Relaxed structures: Fm-3m CaS(100) on I4/mmm Rb2HgO2(001)

5 cells of CaS(100) on 5 of Rb2HgO2(001), with [03-1] along [2-10]; the film is strained by +1.7% and +1.7% in the plane and −0.4% along its normal. The learned potential PET-MAD placed the film on the substrate, for up to three pairs of terminations. DFT then relaxed up to 6 Å on each side of the interface, with the rest of the substrate held and the rest of the film rigid, and the same atoms of each slab alone.

The interface (35 Ca, 15 Hg, 30 O, 30 Rb and 35 S atoms), relaxed in r2SCAN+rVV10:
145
Lattice="4.0872 8.1744 0 -8.1744 4.0872 0 0 0 53.76" pbc="T T F"
Rb -2.037 2.052 7.256
Rb -6.124 6.139 7.256
Rb -2.037 6.139 7.256
Rb 2.05 6.139 7.256
Rb -2.037 10.226 7.256
O -8.166 4.098 7.757
O -4.078 4.098 7.757
O 0.009 4.098 7.757
O -4.079 8.185 7.757
O 0.009 8.185 7.757
Hg 0.004 0.006 9.727
Hg -4.083 4.093 9.727
Hg 0.004 4.093 9.727
Hg -4.083 8.18 9.727
Hg 0.004 8.18 9.727
O 0 0 11.695
O -4.087 4.087 11.695
O 0 4.087 11.695
O -4.087 8.174 11.695
O 0 8.174 11.695
Rb -2.044 2.044 12.098
Rb -6.131 6.131 12.098
Rb -2.044 6.131 12.098
Rb 2.044 6.131 12.098
Rb -2.044 10.218 12.098
Rb 0 0 14.456
Rb -4.087 4.087 14.456
Rb 0 4.087 14.456
Rb -4.087 8.174 14.456
Rb 0 8.174 14.456
O -2.044 2.044 14.859
O -6.131 6.131 14.859
O -2.044 6.131 14.859
O 2.044 6.131 14.859
O -2.044 10.218 14.859
Hg -2.044 2.044 16.843
Hg -6.131 6.131 16.843
Hg -2.044 6.131 16.843
Hg 2.044 6.131 16.843
Hg -2.044 10.218 16.843
O -2.044 2.044 18.827
O -6.131 6.131 18.827
O -2.044 6.131 18.827
O 2.044 6.131 18.827
O -2.044 10.218 18.827
Rb 0 0 19.229
Rb -4.087 4.087 19.229
Rb 0 4.087 19.229
Rb -4.087 8.174 19.229
Rb 0 8.174 19.229
Rb -2.044 2.044 21.588
Rb -6.131 6.131 21.588
Rb -2.044 6.131 21.588
Rb 2.044 6.131 21.588
Rb -2.044 10.218 21.588
O -4.092 4.107 21.897
O -4.081 8.156 21.897
O 0.019 8.18 21.897
O 4.069 8.17 21.897
O 0.001 4.087 22.663
Hg 0.008 0.022 23.865
Hg -4.067 4.075 23.866
Hg -0.013 8.149 23.866
Hg -4.113 8.183 23.866
Hg -0.003 4.086 24.622
O 0.031 0.065 25.818
O -4.025 4.047 25.818
O -0.041 8.102 25.818
O -4.162 8.206 25.818
Rb -2.049 10.214 26.231
Rb -2.088 1.914 26.38
Rb -6.011 6.087 26.381
Rb -2.175 6.167 26.381
Rb 2.08 6.253 26.381
O -0.006 4.085 26.647
Ca -0.007 4.087 28.909
S -0.423 1.199 29.462
S -2.896 4.503 29.462
S 0.408 6.976 29.461
S -5.294 7.759 29.461
S -2.052 10.219 29.563
Ca -5.716 4.889 29.694
Ca -2.474 7.374 29.693
Ca 0.793 9.796 29.693
Ca -4.896 10.641 29.694
Ca -0.41 1.286 32.332
S -0.008 4.088 32.333
Ca -2.81 4.49 32.332
Ca 0.394 6.89 32.331
Ca -5.38 7.774 32.332
S -5.72 4.902 32.389
S 3.265 6.55 32.389
S -2.47 7.361 32.388
S 0.806 9.8 32.388
Ca -2.052 10.219 32.396
S -0.417 1.227 35.184
Ca -0.008 4.088 35.184
S -2.869 4.497 35.184
Ca -5.73 4.905 35.184
Ca 3.262 6.54 35.184
S 0.401 6.949 35.184
Ca -2.46 7.358 35.184
S -5.321 7.766 35.184
Ca 0.809 9.81 35.184
S -2.052 10.219 35.184
Ca -0.417 1.227 38.016
S -0.008 4.088 38.016
Ca -2.869 4.497 38.016
S -5.73 4.905 38.016
S 3.262 6.54 38.016
Ca 0.401 6.949 38.016
S -2.46 7.358 38.016
Ca -5.321 7.766 38.016
S 0.809 9.81 38.016
Ca -2.052 10.219 38.016
S -0.417 1.227 40.847
Ca -0.008 4.088 40.847
S -2.869 4.497 40.847
Ca -5.73 4.905 40.847
Ca 3.262 6.54 40.847
S 0.401 6.949 40.847
Ca -2.46 7.358 40.847
S -5.321 7.766 40.847
Ca 0.809 9.81 40.847
S -2.052 10.219 40.847
Ca -0.412 1.227 43.69
S -0.007 4.088 43.656
Ca -2.864 4.497 43.69
S -5.729 4.905 43.656
S 3.263 6.54 43.656
Ca 0.405 6.949 43.69
S -2.459 7.357 43.656
Ca -5.317 7.767 43.69
S 0.81 9.81 43.656
Ca -2.047 10.219 43.69
Ca -0.003 4.086 46.429
Ca -5.725 4.903 46.429
Ca 3.267 6.538 46.429
Ca -2.455 7.355 46.429
Ca 0.815 9.808 46.429
S -0.412 1.226 46.513
S -2.864 4.496 46.513
S 0.405 6.948 46.513
S -5.317 7.766 46.513
S -2.047 10.218 46.513

The strained slab of Fm-3m CaS(100) alone (35 Ca and 35 S atoms), relaxed in r2SCAN+rVV10:
70
Lattice="4.0872 8.1744 0 -8.1744 4.0872 0 0 0 30.24" pbc="T T F"
S -0.414 1.228 6.622
S -2.868 4.497 6.622
S 0.401 6.95 6.623
S -5.321 7.767 6.622
S -2.051 10.219 6.623
Ca -0.006 4.086 6.709
Ca -5.727 4.905 6.709
Ca 3.264 6.54 6.707
Ca -2.458 7.357 6.708
Ca 0.812 9.808 6.709
Ca -0.415 1.227 9.446
Ca -2.87 4.495 9.446
Ca 0.4 6.949 9.446
Ca -5.319 7.767 9.446
Ca -2.052 10.219 9.446
S -0.01 4.09 9.479
S -5.732 4.906 9.479
S 3.26 6.542 9.479
S -2.463 7.36 9.478
S 0.808 9.812 9.478
S -0.419 1.229 12.289
Ca -0.01 4.09 12.289
S -2.871 4.499 12.289
Ca -5.732 4.908 12.289
Ca 3.26 6.543 12.289
S 0.398 6.951 12.289
Ca -2.462 7.36 12.289
S -5.324 7.769 12.289
Ca 0.807 9.812 12.289
S -2.054 10.221 12.289
Ca -0.419 1.229 15.12
S -0.01 4.09 15.12
Ca -2.871 4.499 15.12
S -5.732 4.908 15.12
S 3.26 6.543 15.12
Ca 0.398 6.951 15.12
S -2.462 7.36 15.12
Ca -5.324 7.769 15.12
S 0.807 9.812 15.12
Ca -2.054 10.221 15.12
S -0.419 1.229 17.952
Ca -0.01 4.09 17.952
S -2.871 4.499 17.952
Ca -5.732 4.908 17.952
Ca 3.26 6.543 17.952
S 0.398 6.951 17.952
Ca -2.462 7.36 17.952
S -5.324 7.769 17.952
Ca 0.807 9.812 17.952
S -2.054 10.221 17.952
Ca -0.414 1.229 20.795
S -0.009 4.09 20.761
Ca -2.866 4.499 20.795
S -5.731 4.907 20.761
S 3.261 6.542 20.761
Ca 0.403 6.951 20.795
S -2.462 7.36 20.761
Ca -5.319 7.769 20.795
S 0.808 9.812 20.761
Ca -2.049 10.221 20.795
Ca -0.005 4.088 23.534
Ca -5.727 4.905 23.534
Ca 3.265 6.54 23.534
Ca -2.457 7.358 23.534
Ca 0.813 9.81 23.534
S -0.414 1.228 23.618
S -2.866 4.498 23.618
S 0.403 6.95 23.618
S -5.319 7.768 23.618
S -2.049 10.22 23.618
